Relaxed crystal structures

YPd5Tl2 (I4/mmm), relaxed in r2SCAN:
{"group": "I4/mmm", "cell": {"a": 4.053, "c": 19.965}, "sites": [["Y", "2a", 0, 0, 0], ["Pd", "2b", 0, 0, 0.5], ["Pd", "8g", 0, 0.5, 0.1031], ["Tl", "4e", 0, 0, 0.1998]]}

YPd5Hg2 (I4/mmm), relaxed in r2SCAN:
{"group": "I4/mmm", "cell": {"a": 4.221, "c": 15.678}, "sites": [["Y", "2a", 0, 0, 0], ["Pd", "2b", 0, 0, 0.5], ["Pd", "8g", 0, 0.5, 0.1263], ["Hg", "4e", 0, 0, 0.2527]]}

YPd5Hg2 (I4/mmm), relaxed in LDA:
{"group": "I4/mmm", "cell": {"a": 4.135, "c": 15.365}, "sites": [["Y", "2a", 0, 0, 0], ["Pd", "2b", 0, 0, 0.5], ["Pd", "8g", 0, 0.5, 0.1264], ["Hg", "4e", 0, 0, 0.2521]]}

YPd5Hg4 (Cmmm), relaxed in r2SCAN:
{"group": "Cmmm", "cell": {"a": 4.235, "b": 20.655, "c": 4.264}, "sites": [["Y", "2a", 0, 0, 0], ["Pd", "2c", 0.5, 0, 0.5], ["Pd", "4i", 0, 0.4057, 0], ["Pd", "4j", 0, 0.0943, 0.5], ["Hg", "4i", 0, 0.1892, 0], ["Hg", "4j", 0, 0.3144, 0.5]]}

YPd5Hg4 (I4/mmm), relaxed in r2SCAN:
{"group": "I4/mmm", "cell": {"a": 4.23, "c": 21.438}, "sites": [["Y", "2a", 0, 0, 0], ["Pd", "2b", 0, 0, 0.5], ["Pd", "8g", 0, 0.5, 0.0918], ["Hg", "4e", 0, 0, 0.1857], ["Hg", "4e", 0, 0, 0.32]]}

YPd5Ag4 (Cmmm), relaxed in r2SCAN:
{"group": "Cmmm", "cell": {"a": 4.122, "b": 19.858, "c": 4.095}, "sites": [["Y", "2a", 0, 0, 0], ["Pd", "2c", 0.5, 0, 0.5], ["Pd", "4i", 0, 0.3981, 0], ["Pd", "4j", 0, 0.1014, 0.5], ["Ag", "4i", 0, 0.1995, 0], ["Ag", "4j", 0, 0.3014, 0.5]]}

YPd5Ag2Hg2 (Cmmm), relaxed in r2SCAN:
{"group": "Cmmm", "cell": {"a": 4.157, "b": 20.355, "c": 4.158}, "sites": [["Y", "2a", 0, 0, 0], ["Pd", "2c", 0.5, 0, 0.5], ["Pd", "4i", 0, 0.4025, 0], ["Pd", "4j", 0, 0.0992, 0.5], ["Hg", "4i", 0, 0.1923, 0], ["Ag", "4j", 0, 0.3046, 0.5]]}

YPd4AgHg (Cmmm), relaxed in r2SCAN:
{"group": "Cmmm", "cell": {"a": 4.14, "b": 28.61, "c": 4.129}, "sites": [["Y", "4i", 0, 0.0707, 0], ["Pd", "2b", 0.5, 0, 0], ["Pd", "2d", 0, 0, 0.5], ["Pd", "4j", 0, 0.4292, 0.5], ["Pd", "4i", 0, 0.3594, 0], ["Pd", "4j", 0, 0.1416, 0.5], ["Hg", "4i", 0, 0.2084, 0], ["Ag", "4j", 0, 0.2892, 0.5]]}

YPd4AuHg (Cmmm), relaxed in r2SCAN:
{"group": "Cmmm", "cell": {"a": 4.136, "b": 28.541, "c": 4.143}, "sites": [["Y", "4i", 0, 0.0708, 0], ["Pd", "2b", 0.5, 0, 0], ["Pd", "2d", 0, 0, 0.5], ["Pd", "4j", 0, 0.4291, 0.5], ["Pd", "4i", 0, 0.3593, 0], ["Pd", "4j", 0, 0.142, 0.5], ["Hg", "4i", 0, 0.2089, 0], ["Au", "4j", 0, 0.289, 0.5]]}

YPd5Tl (Cmmm), relaxed in r2SCAN:
{"group": "Cmmm", "cell": {"a": 4.101, "b": 29.125, "c": 4.062}, "sites": [["Y", "4i", 0, 0.0703, 0], ["Pd", "2b", 0.5, 0, 0], ["Pd", "2d", 0, 0, 0.5], ["Pd", "4j", 0, 0.4291, 0.5], ["Pd", "4i", 0, 0.3598, 0], ["Pd", "4j", 0, 0.1415, 0.5], ["Tl", "4i", 0, 0.2073, 0], ["Pd", "4j", 0, 0.2863, 0.5]]}

YPd5In (Cmmm), relaxed in r2SCAN:
{"group": "Cmmm", "cell": {"a": 4.126, "b": 28.593, "c": 4.016}, "sites": [["Y", "4i", 0, 0.0716, 0], ["Pd", "2b", 0.5, 0, 0], ["Pd", "2d", 0, 0, 0.5], ["Pd", "4j", 0, 0.4273, 0.5], ["Pd", "4i", 0, 0.3561, 0], ["Pd", "4j", 0, 0.1451, 0.5], ["In", "4i", 0, 0.209, 0], ["Pd", "4j", 0, 0.2836, 0.5]]}

YPd4AgHg (Cmmm), relaxed in r2SCAN:
{"group": "Cmmm", "cell": {"a": 4.157, "b": 28.294, "c": 4.144}, "sites": [["Y", "4i", 0, 0.0709, 0], ["Pd", "2b", 0.5, 0, 0], ["Pd", "2d", 0, 0, 0.5], ["Pd", "4j", 0, 0.4286, 0.5], ["Pd", "4i", 0, 0.3582, 0], ["Pd", "4j", 0, 0.142, 0.5], ["Ag", "4i", 0, 0.213, 0], ["Hg", "4j", 0, 0.2914, 0.5]]}

YPd5Ag2Hg2 (Cmmm), relaxed in r2SCAN:
{"group": "Cmmm", "cell": {"a": 4.189, "b": 19.959, "c": 4.186}, "sites": [["Y", "2a", 0, 0, 0], ["Pd", "2c", 0.5, 0, 0.5], ["Pd", "4i", 0, 0.4011, 0], ["Pd", "4j", 0, 0.0993, 0.5], ["Ag", "4i", 0, 0.1986, 0], ["Hg", "4j", 0, 0.3076, 0.5]]}

YPd4AgHg (Cmmm), relaxed in r2SCAN:
{"group": "Cmmm", "cell": {"a": 4.172, "b": 29.418, "c": 3.947}, "sites": [["Y", "4i", 0, 0.0692, 0], ["Pd", "2b", 0.5, 0, 0], ["Pd", "2d", 0, 0, 0.5], ["Pd", "4j", 0, 0.4291, 0.5], ["Ag", "4i", 0, 0.3567, 0], ["Pd", "4j", 0, 0.1423, 0.5], ["Hg", "4i", 0, 0.2127, 0], ["Pd", "4j", 0, 0.286, 0.5]]}

YPd4AgHg (I-4m2), relaxed in r2SCAN:
{"group": "I-4m2", "cell": {"a": 6.804, "c": 5.455}, "sites": [["Y", "2a", 0, 0, 0], ["Ag", "2c", 0, 0.5, 0.25], ["Hg", "2d", 0, 0.5, 0.75], ["Pd", "8g", 0.2997, 0.2997, 0]]}

YPd3Ag2Hg (Cmmm), relaxed in r2SCAN:
{"group": "Cmmm", "cell": {"a": 4.075, "b": 29.811, "c": 4.084}, "sites": [["Y", "4i", 0, 0.0666, 0], ["Pd", "2b", 0.5, 0, 0], ["Pd", "2d", 0, 0, 0.5], ["Pd", "4j", 0, 0.4288, 0.5], ["Ag", "4i", 0, 0.357, 0], ["Ag", "4j", 0, 0.1439, 0.5], ["Hg", "4i", 0, 0.2144, 0], ["Pd", "4j", 0, 0.2864, 0.5]]}

YPd4HgCd (Cmmm), relaxed in r2SCAN:
{"group": "Cmmm", "cell": {"a": 4.214, "b": 29.888, "c": 3.918}, "sites": [["Y", "4i", 0, 0.0671, 0], ["Pd", "2b", 0.5, 0, 0], ["Pd", "2d", 0, 0, 0.5], ["Pd", "4j", 0, 0.4287, 0.5], ["Cd", "4i", 0, 0.3556, 0], ["Pd", "4j", 0, 0.142, 0.5], ["Hg", "4i", 0, 0.2146, 0], ["Pd", "4j", 0, 0.2868, 0.5]]}

YPd4HgCd (Cmmm), relaxed in LDA:
{"group": "Cmmm", "cell": {"a": 4.125, "b": 29.218, "c": 3.85}, "sites": [["Y", "4i", 0, 0.0674, 0], ["Pd", "2b", 0.5, 0, 0], ["Pd", "2d", 0, 0, 0.5], ["Pd", "4j", 0, 0.4288, 0.5], ["Cd", "4i", 0, 0.3557, 0], ["Pd", "4j", 0, 0.1425, 0.5], ["Hg", "4i", 0, 0.2147, 0], ["Pd", "4j", 0, 0.2866, 0.5]]}
